Relaxed crystal structures

Er10Pb4C3 (I4/mmm), relaxed in r2SCAN:
{"group": "I4/mmm", "cell": {"a": 4.806, "c": 34.994}, "sites": [["Er", "4c", 0, 0.5, 0], ["Er", "4e", 0, 0, 0.069], ["Er", "4e", 0, 0, 0.2085], ["Er", "8g", 0, 0.5, 0.1379], ["Pb", "4e", 0, 0, 0.2989], ["Pb", "4e", 0, 0, 0.4313], ["C", "2a", 0, 0, 0], ["C", "4e", 0, 0, 0.1392]]}

CaLaC4 (P4/mmm), relaxed in r2SCAN:
{"group": "P4/mmm", "cell": {"a": 3.907, "c": 6.513}, "sites": [["Ca", "1a", 0, 0, 0], ["La", "1d", 0.5, 0.5, 0.5], ["C", "2g", 0, 0, 0.4017], ["C", "2h", 0.5, 0.5, 0.0969]]}

YCCl (C2/m), relaxed in r2SCAN:
{"group": "C2/m", "cell": {"a": 6.876, "b": 3.736, "c": 9.621, "beta": 95.2}, "sites": [["Y", "4i", 0.6439, 0, 0.1547], ["C", "4i", 0.9267, 0, 0.0406], ["Cl", "4i", 0.3208, 0, 0.3319]]}

La2C2N (I41/amd), relaxed in r2SCAN:
{"group": "I4_1/amd", "origin": 1, "cell": {"a": 5.416, "c": 11.964}, "sites": [["N", "4a", 0, 0, 0], ["La", "8e", 0, 0, 0.2289], ["C", "8e", 0, 0, 0.4464]]}

La3CCl3 (I4132), relaxed in r2SCAN:
{"group": "I4_132", "cell": {"a": 11.374}, "sites": [["C", "8a", 0.125, 0.125, 0.125], ["La", "24g", 0.125, 0.1094, 0.3594], ["Cl", "24h", 0.125, 0.3823, 0.8677]]}

CaY3CO3 (Pm-3m), relaxed in r2SCAN:
{"group": "Pm-3m", "cell": {"a": 4.876}, "sites": [["Ca", "1a", 0, 0, 0], ["C", "1b", 0.5, 0.5, 0.5], ["Y", "3c", 0, 0.5, 0.5], ["O", "3d", 0.5, 0, 0]]}

CaLu3CO3 (Pm-3m), relaxed in r2SCAN:
{"group": "Pm-3m", "cell": {"a": 4.762}, "sites": [["Ca", "1a", 0, 0, 0], ["C", "1b", 0.5, 0.5, 0.5], ["Lu", "3c", 0, 0.5, 0.5], ["O", "3d", 0.5, 0, 0]]}

MgSc3CO3 (Pm-3m), relaxed in r2SCAN:
{"group": "Pm-3m", "cell": {"a": 4.464}, "sites": [["Mg", "1a", 0, 0, 0], ["C", "1b", 0.5, 0.5, 0.5], ["Sc", "3c", 0, 0.5, 0.5], ["O", "3d", 0.5, 0, 0]]}

Sc3CO2 (Immm), relaxed in r2SCAN:
{"group": "Immm", "cell": {"a": 3.204, "b": 9.611, "c": 4.5}, "sites": [["C", "2a", 0, 0, 0], ["O", "4g", 0, 0.3332, 0], ["Sc", "2c", 0.5, 0.5, 0], ["Sc", "4h", 0, 0.3391, 0.5]]}

CaSc3CO3 (I4132), relaxed in r2SCAN:
{"group": "I4_132", "cell": {"a": 9.167}, "sites": [["C", "8a", 0.125, 0.125, 0.125], ["Ca", "8b", 0.875, 0.875, 0.875], ["Sc", "24g", 0.125, 0.1185, 0.3685], ["O", "24h", 0.125, 0.3705, 0.8795]]}

CaLu3CO3 (I4132), relaxed in r2SCAN:
{"group": "I4_132", "cell": {"a": 9.542}, "sites": [["C", "8a", 0.125, 0.125, 0.125], ["Ca", "8b", 0.875, 0.875, 0.875], ["Lu", "24g", 0.125, 0.1207, 0.3707], ["O", "24h", 0.125, 0.3747, 0.8753]]}

CaLu3CO3 (Pmmm), relaxed in r2SCAN:
{"group": "Pmmm", "cell": {"a": 3.379, "b": 6.757, "c": 4.757}, "sites": [["C", "1a", 0, 0, 0], ["Lu", "1c", 0, 0, 0.5], ["Lu", "2o", 0.5, 0.2414, 0], ["O", "2p", 0.5, 0.2488, 0.5], ["O", "1e", 0, 0.5, 0], ["Ca", "1g", 0, 0.5, 0.5]]}

CaLu3CO3 (R3m), relaxed in r2SCAN:
{"group": "R3m", "cell": {"a": 3.397, "c": 32.921}, "sites": [["C", "3a", 0, 0, 0], ["Lu", "3a", 0, 0, 0.3731], ["O", "3a", 0, 0, 0.753], ["Ca", "3a", 0, 0, 0.1246], ["O", "3a", 0, 0, 0.5044], ["Lu", "3a", 0, 0, 0.8763], ["O", "3a", 0, 0, 0.2458], ["Lu", "3a", 0, 0, 0.6274]]}
